Relaxed surfaces of Sr5TaTi4N10 (P4/n)

Miller indices refer to the conventional cell with roughly a = 8.7 Å, c = 7.8 Å. A slab's termination, or an adsorbate's site, needn't be the most stable one. Unless it was free, the lattice is the bulk crystal's, which may come from another functional.

A (001) slab (40 N, 20 Sr, 4 Ta and 16 Ti atoms), relaxed in r2SCAN:
80
Lattice="8.7445 0 0 0 8.7445 0 0 0 28.3926" pbc="T T F"
Sr 6.558 6.558 7.546
Sr 8.259 1.278 7.577
Sr 4.858 3.094 7.577
Sr 1.278 4.858 7.577
Sr 3.094 8.259 7.577
N 2.186 2.186 7.831
N 5.692 0.446 7.876
N 7.425 3.927 7.876
N 3.927 5.692 7.876
N 0.446 7.425 7.876
Ti 5.683 0.458 9.681
Ta 2.186 2.186 9.694
Ti 7.434 3.915 9.681
Ti 3.915 5.683 9.681
Ti 0.458 7.434 9.681
N 1.312 0.435 10.364
N 3.938 1.312 10.364
N 6.558 2.186 10.37
N 0.435 3.061 10.364
N 3.061 3.938 10.364
N 5.68 4.805 10.358
N 8.312 5.68 10.358
N 2.186 6.558 10.37
N 4.805 7.437 10.358
N 7.437 8.312 10.358
Ti 8.289 1.31 11.006
Ti 4.827 3.063 11.006
Ti 1.31 4.827 11.006
Ta 6.558 6.558 10.981
Ti 3.063 8.289 11.006
N 8.301 1.31 12.841
N 4.816 3.062 12.841
N 1.31 4.816 12.841
N 3.062 8.301 12.841
N 6.558 6.558 12.863
Sr 5.657 0.479 12.952
Sr 2.186 2.186 12.97
Sr 7.46 3.893 12.952
Sr 3.893 5.657 12.952
Sr 0.479 7.46 12.952
Sr 8.265 1.284 15.44
Sr 4.851 3.088 15.44
Sr 1.284 4.851 15.44
Sr 6.558 6.558 15.422
Sr 3.088 8.265 15.44
N 2.186 2.186 15.53
N 5.682 0.444 15.551
N 7.434 3.928 15.551
N 3.928 5.682 15.551
N 0.444 7.434 15.551
Ti 5.682 0.455 17.386
Ta 2.186 2.186 17.411
Ti 7.435 3.917 17.386
Ti 3.917 5.682 17.386
Ti 0.455 7.435 17.386
N 1.308 0.433 18.034
N 3.94 1.308 18.034
N 6.558 2.186 18.023
N 0.433 3.065 18.034
N 3.065 3.94 18.034
N 5.684 4.807 18.029
N 8.31 5.684 18.029
N 2.186 6.558 18.023
N 4.807 7.433 18.029
N 7.433 8.31 18.029
Ti 8.287 1.311 18.711
Ti 4.83 3.061 18.711
Ti 1.311 4.83 18.711
Ta 6.558 6.558 18.699
Ti 3.061 8.287 18.711
N 8.299 1.319 20.517
N 4.818 3.053 20.517
N 1.319 4.818 20.517
N 3.053 8.299 20.517
N 6.558 6.558 20.561
Sr 5.65 0.486 20.816
Sr 2.186 2.186 20.847
Sr 7.467 3.887 20.816
Sr 3.887 5.65 20.816
Sr 0.486 7.467 20.816

A (001) slab with N10Sr3TaTi4 beyond the crystal's formula (80 N, 38 Sr, 8 Ta and 32 Ti atoms), relaxed in r2SCAN:
158
Lattice="8.7445 0 0 0 17.489 0 0 0 28.3926" pbc="T T F"
Sr 1.047 0.592 7.605
Sr 3.331 3.759 7.591
Sr 8.247 5.432 7.592
Sr 4.86 7.512 7.597
Sr 1.264 9.196 7.604
Sr 6.557 10.937 7.596
Sr 3.109 12.678 7.616
Sr 8.262 14.347 7.61
Sr 4.875 16.414 7.608
N 2.201 6.613 7.829
N 3.603 1.177 7.904
N 0.773 3.183 7.899
N 5.651 5.119 7.87
N 7.435 8.361 7.883
N 3.921 10.112 7.892
N 0.452 11.761 7.898
N 5.68 13.516 7.903
N 2.169 15.252 7.857
N 7.469 16.734 7.894
Ti 5.693 4.89 9.63
Ti 3.844 1.28 9.66
Ti 0.53 3.086 9.654
Ta 2.204 6.564 9.684
Ti 7.444 8.294 9.678
Ti 3.911 10.074 9.69
Ti 0.462 11.792 9.696
Ti 5.674 13.573 9.699
Ta 2.168 15.298 9.713
Ti 7.424 16.966 9.653
N 8.335 1.285 10.217
N 4.785 3.084 10.205
N 5.646 0.392 10.27
N 7.47 3.977 10.255
N 5.682 9.197 10.339
N 1.346 4.826 10.43
N 3.955 5.713 10.4
N 6.571 6.59 10.434
N 0.451 7.438 10.356
N 3.065 8.322 10.357
N 8.315 10.046 10.397
N 2.187 10.933 10.414
N 4.799 11.819 10.407
N 7.438 12.669 10.352
N 1.306 13.539 10.377
N 3.923 14.426 10.38
N 0.417 16.148 10.429
N 3.028 17.037 10.45
N 2.186 2.184 10.512
N 6.546 15.272 10.472
Ta 6.56 2.183 10.8
Ti 1.287 0.442 11.037
Ti 3.091 3.923 11.018
Ti 8.305 5.688 11.008
Ti 4.835 7.452 11.024
Ti 1.317 9.197 11.028
Ta 6.558 10.934 11.004
Ti 3.052 12.672 11.045
Ti 4.809 16.172 11.037
Ti 8.286 14.411 11.053
N 6.562 2.187 12.692
N 3.125 3.932 12.849
N 8.305 5.673 12.838
N 1.261 0.435 12.87
Sr 3.895 1.284 12.91
Sr 0.485 3.076 12.901
Sr 5.683 4.835 12.904
N 4.818 7.459 12.851
Sr 7.462 8.263 12.949
N 1.316 9.176 12.855
N 6.557 10.93 12.88
N 3.045 12.693 12.873
N 8.31 14.4 12.882
N 4.8 16.191 12.869
Sr 7.445 17.011 12.929
Sr 2.202 6.54 12.955
Sr 3.89 10.042 12.971
Sr 0.475 11.833 12.98
Sr 5.645 13.611 12.974
Sr 2.17 15.322 13.044
Sr 6.574 2.167 15.349
Sr 3.1 3.878 15.419
Sr 8.27 5.656 15.413
Sr 4.855 7.447 15.422
Sr 1.283 9.226 15.444
Sr 6.542 10.949 15.437
Sr 1.299 0.478 15.463
N 3.944 1.298 15.523
N 0.434 3.089 15.51
N 5.7 4.796 15.519
N 2.187 6.559 15.512
N 7.428 8.313 15.538
N 3.926 10.03 15.541
Sr 3.062 12.654 15.489
N 5.619 13.556 15.544
Sr 8.259 14.413 15.492
Sr 4.849 16.205 15.483
N 7.483 17.054 15.523
N 0.439 11.816 15.554
N 2.183 15.302 15.701
Ti 0.459 3.078 17.339
Ti 5.692 4.817 17.347
Ti 3.936 1.316 17.356
Ta 2.187 6.555 17.388
Ti 7.428 8.292 17.365
Ti 3.909 10.037 17.369
Ti 0.44 11.801 17.385
Ti 5.654 13.566 17.375
Ti 7.458 17.047 17.355
Ta 2.184 15.306 17.593
N 5.717 0.452 17.943
N 2.199 2.217 17.92
N 6.558 15.305 17.881
N 8.327 1.341 17.963
N 4.821 3.063 18.013
N 7.438 3.95 18.015
N 1.307 4.819 18.041
N 3.945 5.67 17.985
N 6.557 6.556 17.979
N 0.429 7.443 17.996
N 5.68 9.167 18.035
N 8.294 10.051 18.037
N 2.173 10.899 17.958
N 4.789 11.776 17.993
N 7.398 12.663 17.962
N 3.062 8.292 18.054
N 1.275 13.512 18.137
N 3.099 17.097 18.123
N 3.959 14.405 18.188
N 0.41 16.203 18.176
Ti 1.32 0.522 18.74
Ta 6.576 2.191 18.68
Ti 3.071 3.916 18.693
Ti 8.282 5.697 18.697
Ti 4.834 7.415 18.703
Ti 1.3 9.195 18.714
Ta 6.541 10.925 18.709
Ti 8.215 14.403 18.738
Ti 4.9 16.209 18.732
Ti 3.052 12.599 18.763
N 1.276 0.755 20.499
N 6.576 2.237 20.536
N 3.064 3.973 20.49
N 8.292 5.728 20.495
N 4.823 7.377 20.5
N 1.309 9.128 20.51
N 3.094 12.37 20.523
N 7.971 14.306 20.494
N 5.142 16.312 20.488
N 6.544 10.876 20.563
Sr 3.869 1.075 20.784
Sr 0.483 3.142 20.783
Sr 5.636 4.811 20.777
Sr 2.187 6.552 20.797
Sr 7.481 8.293 20.789
Sr 3.884 9.977 20.795
Sr 0.497 12.057 20.8
Sr 5.413 13.73 20.801
Sr 7.697 16.897 20.788

A (001) slab with Sr2 beyond the crystal's formula (80 N, 42 Sr, 8 Ta and 32 Ti atoms), relaxed in r2SCAN:
162
Lattice="8.7445 0 0 0 17.489 0 0 0 33.3105" pbc="T T F"
Sr 0.453 11.833 7.616
Sr 1.284 0.502 10.025
Sr 6.558 2.192 10.017
Sr 8.254 5.627 10.038
Sr 4.86 7.408 10.019
Sr 6.476 10.831 10.024
Sr 4.825 16.247 10.003
Sr 3.09 3.875 10.051
Sr 1.325 9.11 10.076
N 0.453 11.79 10.136
Sr 3.198 12.681 10.066
Sr 8.194 14.523 10.079
N 2.19 6.528 10.316
N 7.385 8.215 10.349
N 3.969 10.005 10.346
N 5.653 13.627 10.343
N 2.238 15.398 10.296
N 7.417 17.08 10.35
N 3.923 1.325 10.356
N 0.45 3.059 10.358
N 5.688 4.816 10.359
Ti 0.46 11.805 12.018
Ti 7.42 8.261 12.146
Ti 3.916 10.036 12.14
Ti 5.684 13.592 12.137
Ta 2.199 15.327 12.149
Ti 3.916 1.315 12.163
Ti 0.459 3.062 12.164
Ti 5.681 4.827 12.167
Ta 2.186 6.541 12.18
Ti 7.431 17.053 12.156
N 8.312 10.065 12.708
N 2.164 10.935 12.736
N 7.458 12.679 12.733
N 1.31 13.539 12.703
N 5.683 0.44 12.84
N 8.313 1.315 12.843
N 4.804 3.067 12.843
N 7.437 3.942 12.834
N 3.936 5.68 12.848
N 0.428 7.43 12.831
N 3.05 8.307 12.839
N 5.682 9.17 12.848
N 4.807 11.807 12.797
N 3.936 14.433 12.844
N 6.57 15.307 12.832
N 0.44 16.183 12.817
N 2.188 2.189 12.851
N 1.31 4.803 12.862
N 6.549 6.549 12.881
N 3.068 17.065 12.868
Ti 1.297 9.205 13.436
Ta 6.569 10.933 13.404
Ti 3.054 12.659 13.424
Ti 8.3 14.421 13.428
Ti 1.312 0.46 13.48
Ta 6.56 2.192 13.462
Ti 3.063 3.917 13.492
Ti 8.286 5.68 13.489
Ti 4.821 7.431 13.488
Ti 4.833 16.183 13.475
N 1.305 0.445 15.315
N 6.561 2.194 15.343
N 3.064 3.933 15.329
N 8.302 5.686 15.325
N 4.804 7.437 15.325
N 1.293 9.213 15.272
N 6.588 10.943 15.286
N 3.042 12.659 15.258
N 8.318 14.404 15.263
N 4.828 16.173 15.309
Sr 3.892 1.284 15.416
Sr 0.477 3.093 15.436
Sr 5.659 4.856 15.437
Sr 7.453 8.258 15.419
Sr 3.898 10.027 15.392
Sr 0.477 11.832 15.385
Sr 5.652 13.594 15.39
Sr 2.195 15.309 15.418
Sr 7.466 17.004 15.406
Sr 2.176 6.56 15.45
Sr 1.279 0.485 17.904
Sr 6.55 2.18 17.893
Sr 3.092 3.895 17.921
Sr 8.267 5.657 17.925
Sr 4.846 7.462 17.918
Sr 1.292 9.231 17.891
Sr 6.568 10.929 17.86
Sr 3.086 12.633 17.873
Sr 8.267 14.396 17.875
Sr 4.852 16.205 17.894
N 3.917 1.316 18.002
N 0.427 3.085 18.047
N 2.157 6.546 18.024
N 7.452 8.276 18.038
N 3.941 10.052 17.985
N 0.442 11.803 17.986
N 5.681 13.556 17.982
N 2.184 15.295 17.968
N 7.439 17.044 17.996
N 5.703 4.83 18.052
Ti 3.912 1.306 19.836
Ti 3.923 10.058 19.823
Ti 0.459 11.809 19.822
Ti 5.682 13.572 19.818
Ta 2.185 15.297 19.849
Ti 7.432 17.029 19.83
Ti 0.445 3.068 19.882
Ti 5.69 4.83 19.887
Ta 2.176 6.556 19.907
Ti 7.447 8.284 19.875
N 5.676 0.424 20.443
N 2.195 10.94 20.429
N 7.434 12.686 20.449
N 8.305 1.306 20.493
N 2.174 2.182 20.479
N 4.809 3.056 20.466
N 3.938 5.681 20.513
N 3.062 8.319 20.462
N 5.695 9.182 20.472
N 8.317 10.059 20.479
N 4.809 11.809 20.462
N 1.307 13.547 20.477
N 3.94 14.422 20.467
N 6.556 15.3 20.459
N 0.431 16.174 20.468
N 3.061 17.049 20.47
N 7.435 3.95 20.607
N 1.286 4.81 20.577
N 6.581 6.554 20.574
N 0.433 7.424 20.602
Ta 6.559 10.948 21.13
Ti 3.064 12.662 21.144
Ti 8.285 14.427 21.147
Ti 4.829 16.174 21.147
Ti 1.314 0.436 21.155
Ta 6.546 2.162 21.161
Ti 3.061 3.896 21.173
Ti 4.828 7.453 21.17
Ti 1.324 9.228 21.164
Ti 8.284 5.684 21.293
N 1.327 0.409 22.961
N 6.506 2.091 23.015
N 3.092 3.862 22.967
N 4.775 7.484 22.965
N 1.359 9.274 22.962
N 6.555 10.961 22.994
N 3.057 12.673 22.952
N 8.295 14.43 22.953
N 4.821 16.164 22.954
Sr 0.551 2.966 23.232
Sr 5.546 4.808 23.244
N 8.291 5.699 23.175
Sr 7.419 8.379 23.234
Sr 3.919 1.242 23.308
Sr 2.269 6.658 23.286
Sr 3.884 10.081 23.292
Sr 0.49 11.862 23.272
Sr 5.655 13.614 23.26
Sr 2.187 15.297 23.293
Sr 7.461 16.987 23.285
Sr 8.291 5.656 25.695

A (001) slab with N2Sr8 beyond the crystal's formula (82 N, 48 Sr, 8 Ta and 32 Ti atoms), relaxed in r2SCAN:
170
Lattice="8.7445 0 0 0 17.489 0 0 0 33.553" pbc="T T F"
Sr 0.418 12.107 7.655
Sr 5.911 13.559 7.697
Sr 1.957 15.318 7.7
Sr 7.473 16.771 7.663
N 8.31 14.435 7.875
Sr 6.554 10.692 10.132
Sr 1.306 0.691 10.187
Sr 6.538 2.282 10.151
Sr 3.083 3.93 10.176
Sr 8.262 5.651 10.185
Sr 4.851 7.404 10.176
Sr 1.306 9.113 10.156
Sr 3.17 12.481 10.231
Sr 4.778 16.357 10.236
N 0.489 11.694 10.329
N 5.67 13.479 10.333
Sr 8.267 14.403 10.315
N 2.206 15.428 10.313
N 7.398 17.153 10.354
N 3.923 1.445 10.526
N 0.485 3.17 10.534
N 5.689 4.827 10.512
N 2.18 6.53 10.469
N 7.396 8.182 10.511
N 3.935 9.915 10.502
Ti 0.462 11.767 12.166
Ti 5.68 13.552 12.16
Ta 2.191 15.335 12.189
Ti 7.437 17.07 12.19
Ti 3.923 1.361 12.317
Ti 0.469 3.103 12.33
Ti 5.684 4.832 12.325
Ta 2.181 6.545 12.337
Ti 7.422 8.242 12.309
Ti 3.91 9.998 12.292
N 7.442 12.678 12.837
N 1.309 13.556 12.78
N 3.94 14.435 12.841
N 6.564 15.304 12.813
N 5.701 0.439 12.919
N 8.323 1.313 12.911
N 8.301 10.047 12.875
N 2.169 10.926 12.91
N 4.798 11.806 12.877
N 0.437 16.188 12.865
N 3.068 17.06 12.921
N 2.192 2.206 13.027
N 4.821 3.078 13.047
N 7.445 3.943 13
N 3.937 5.677 12.975
N 6.55 6.538 13.047
N 0.422 7.421 12.995
N 3.044 8.29 13.024
N 5.674 9.154 12.996
N 1.319 4.821 13.067
Ta 6.556 10.934 13.516
Ti 3.053 12.671 13.512
Ti 8.288 14.43 13.501
Ti 4.84 16.178 13.534
Ti 1.315 0.46 13.576
Ta 6.577 2.181 13.593
Ti 4.82 7.418 13.643
Ti 1.292 9.197 13.588
Ti 3.07 3.924 13.661
Ti 8.287 5.676 13.659
N 3.046 12.704 15.345
N 8.301 14.43 15.334
N 1.307 0.425 15.415
N 1.286 9.214 15.421
N 6.569 10.965 15.397
N 4.833 16.164 15.372
N 6.588 2.15 15.476
N 3.073 3.928 15.497
N 8.296 5.675 15.494
N 4.804 7.422 15.477
Sr 7.45 8.261 15.548
Sr 3.889 10.031 15.507
Sr 0.475 11.836 15.479
Sr 5.65 13.591 15.472
Sr 2.187 15.318 15.508
Sr 7.468 17.01 15.52
Sr 3.894 1.289 15.557
Sr 0.491 3.088 15.589
Sr 5.667 4.837 15.59
Sr 2.177 6.556 15.597
Sr 1.277 0.479 18.033
Sr 6.557 2.171 18.045
Sr 4.855 7.458 18.046
Sr 1.295 9.228 18.005
Sr 6.568 10.933 17.956
Sr 3.078 12.652 17.963
Sr 8.253 14.401 17.964
Sr 4.851 16.2 17.996
Sr 3.095 3.898 18.081
Sr 8.27 5.653 18.074
N 7.459 8.275 18.132
N 3.941 10.067 18.076
N 0.449 11.814 18.059
N 5.671 13.561 18.056
N 2.157 15.339 18.077
N 7.438 17.064 18.138
N 3.912 1.325 18.181
N 0.444 3.059 18.219
N 5.699 4.785 18.208
N 2.176 6.524 18.156
Ti 3.925 10.071 19.91
Ti 0.458 11.813 19.894
Ti 5.674 13.565 19.892
Ti 3.904 1.311 20.019
Ti 5.692 4.818 20.041
Ta 2.188 6.555 20.037
Ti 7.453 8.292 19.965
Ta 2.168 15.307 19.96
Ti 7.43 17.029 19.977
Ti 0.457 3.059 20.052
N 5.701 9.199 20.529
N 2.195 10.95 20.506
N 7.426 12.668 20.486
N 3.923 14.411 20.506
N 6.552 15.283 20.526
N 5.676 0.429 20.632
N 6.575 6.563 20.643
N 3.071 8.335 20.557
N 8.323 10.068 20.558
N 4.808 11.812 20.578
N 1.3 13.546 20.553
N 0.421 16.176 20.642
N 3.044 17.05 20.634
N 8.307 1.301 20.688
N 2.18 2.185 20.74
N 4.805 3.054 20.712
N 1.303 4.811 20.716
N 3.946 5.683 20.676
N 0.443 7.442 20.678
N 7.435 3.933 20.773
Ti 1.323 9.247 21.244
Ta 6.564 10.944 21.216
Ti 3.06 12.657 21.228
Ti 8.276 14.386 21.223
Ti 4.822 16.128 21.236
Ti 4.835 7.491 21.261
Ti 1.308 0.419 21.363
Ta 6.553 2.154 21.364
Ti 3.064 3.937 21.393
Ti 8.283 5.722 21.387
N 1.349 9.307 23.042
N 3.056 12.662 23.041
N 8.259 14.319 23.019
N 4.822 16.044 23.027
N 4.81 7.574 23.051
N 6.565 10.959 23.084
N 1.347 0.336 23.199
N 6.538 2.061 23.24
Sr 0.478 3.086 23.238
N 3.075 4.01 23.22
N 8.256 5.795 23.224
Sr 3.966 1.132 23.317
Sr 5.574 5.008 23.322
Sr 2.19 6.797 23.421
Sr 7.438 8.376 23.397
Sr 3.893 10.085 23.377
Sr 0.482 11.838 23.368
Sr 5.662 13.559 23.377
Sr 2.207 15.207 23.402
Sr 7.439 16.798 23.366
N 0.434 3.054 25.678
Sr 1.272 0.718 25.89
Sr 6.787 2.171 25.853
Sr 2.833 3.929 25.856
Sr 8.327 5.382 25.898

A (001) slab with Sr4 beyond the crystal's formula (80 N, 44 Sr, 8 Ta and 32 Ti atoms), relaxed in r2SCAN:
164
Lattice="8.7445 0 0 0 17.489 0 0 0 33.3105" pbc="T T F"
Sr 0.654 11.857 7.567
Sr 5.474 13.558 7.57
Sr 1.277 0.532 9.999
Sr 6.567 2.206 10.031
Sr 4.85 7.388 10.004
Sr 6.548 10.705 9.977
Sr 8.284 14.61 10.025
Sr 3.089 3.889 10.095
Sr 8.253 5.639 10.064
Sr 1.349 9.081 10.052
N 0.527 11.732 10.145
N 5.628 13.629 10.146
Sr 4.793 16.352 10.054
Sr 3.116 12.563 10.216
N 2.187 6.517 10.341
N 2.148 15.481 10.309
N 3.927 1.367 10.379
N 0.447 3.074 10.372
N 5.688 4.808 10.374
N 7.377 8.189 10.373
N 3.956 9.91 10.368
N 7.467 17.152 10.367
Ti 0.456 11.789 12.005
Ti 5.691 13.594 12.006
Ti 3.916 1.335 12.186
Ti 0.46 3.068 12.182
Ti 5.682 4.825 12.185
Ta 2.182 6.539 12.206
Ti 7.416 8.249 12.169
Ti 3.922 10 12.152
Ta 2.183 15.35 12.15
Ti 7.447 17.071 12.162
N 7.438 12.684 12.64
N 8.305 10.064 12.714
N 2.172 10.932 12.746
N 4.809 11.821 12.701
N 1.31 13.539 12.693
N 3.952 14.428 12.734
N 6.563 15.293 12.722
N 5.693 0.443 12.843
N 7.438 3.942 12.849
N 8.323 1.327 12.881
N 2.192 2.2 12.864
N 4.807 3.071 12.878
N 1.308 4.803 12.891
N 3.934 5.673 12.858
N 6.547 6.541 12.907
N 0.42 7.426 12.851
N 3.045 8.293 12.888
N 5.679 9.163 12.887
N 0.435 16.19 12.878
N 3.075 17.072 12.877
Ti 1.294 9.204 13.446
Ta 6.559 10.946 13.367
Ti 3.061 12.664 13.395
Ti 8.29 14.413 13.389
Ti 4.837 16.175 13.439
Ti 1.318 0.468 13.499
Ta 6.564 2.194 13.484
Ti 3.063 3.92 13.517
Ti 8.284 5.677 13.513
Ti 4.818 7.42 13.511
N 3.06 12.677 15.226
N 8.289 14.385 15.226
N 1.319 0.453 15.335
N 8.299 5.683 15.349
N 4.801 7.426 15.348
N 1.284 9.217 15.282
N 6.578 10.981 15.252
N 4.836 16.151 15.273
Sr 3.897 1.285 15.435
N 6.562 2.191 15.366
N 3.064 3.933 15.352
Sr 7.449 8.263 15.417
Sr 3.896 10.022 15.381
Sr 0.48 11.832 15.364
Sr 5.656 13.592 15.362
Sr 2.182 15.313 15.4
Sr 7.473 17 15.395
Sr 0.485 3.096 15.46
Sr 5.655 4.851 15.463
Sr 2.174 6.556 15.477
Sr 6.57 10.933 17.834
Sr 3.09 12.638 17.848
Sr 1.272 0.489 17.916
Sr 6.562 2.176 17.91
Sr 3.089 3.897 17.949
Sr 8.264 5.657 17.947
Sr 4.848 7.467 17.929
Sr 1.296 9.226 17.894
Sr 8.259 14.393 17.851
N 2.183 15.298 17.945
Sr 4.848 16.204 17.875
N 3.908 1.338 18.037
N 7.461 8.272 18.028
N 3.943 10.063 17.962
N 0.445 11.806 17.962
N 5.68 13.556 17.958
N 7.425 17.036 17.976
N 0.456 3.104 18.084
N 5.684 4.812 18.084
N 2.167 6.508 18.059
Ti 3.927 10.069 19.8
Ti 0.461 11.812 19.798
Ti 5.681 13.569 19.794
Ta 2.18 15.295 19.826
Ti 7.427 17.021 19.811
Ti 3.907 1.314 19.872
Ti 0.454 3.076 19.922
Ti 5.683 4.825 19.916
Ta 2.185 6.543 19.943
Ti 7.451 8.285 19.865
N 5.669 0.417 20.434
N 8.31 1.299 20.433
N 3.065 8.326 20.424
N 5.7 9.196 20.423
N 2.197 10.948 20.403
N 7.436 12.686 20.419
N 3.937 14.418 20.432
N 6.552 15.289 20.447
N 0.422 16.162 20.429
N 8.324 10.063 20.46
N 4.81 11.816 20.453
N 1.307 13.547 20.462
N 3.052 17.046 20.468
N 2.181 2.196 20.589
N 4.793 3.061 20.577
N 7.435 3.95 20.618
N 3.936 5.668 20.61
N 6.572 6.557 20.565
N 0.44 7.425 20.597
N 1.306 4.805 20.67
Ti 1.298 0.418 21.149
Ti 1.328 9.24 21.141
Ta 6.562 10.95 21.104
Ti 3.063 12.664 21.126
Ti 8.284 14.421 21.129
Ti 4.828 16.154 21.125
Ta 6.562 2.139 21.16
Ti 4.823 7.489 21.158
Ti 3.053 3.895 21.305
Ti 8.288 5.7 21.305
N 1.277 0.336 22.944
N 4.788 7.579 22.943
N 1.367 9.3 22.938
N 3.057 12.681 22.937
N 8.297 14.415 22.938
N 4.817 16.122 22.932
N 6.596 2.008 23.001
N 6.557 10.972 22.969
Sr 5.628 4.926 23.094
N 3.116 3.86 23.164
N 8.217 5.757 23.165
Sr 0.491 11.85 23.247
Sr 5.655 13.6 23.215
Sr 3.952 1.137 23.257
Sr 0.461 2.879 23.285
Sr 2.197 6.784 23.334
Sr 7.395 8.408 23.258
Sr 3.895 10.101 23.306
Sr 2.177 15.283 23.28
Sr 7.468 16.957 23.312
Sr 3.27 3.931 25.741
Sr 8.09 5.632 25.743
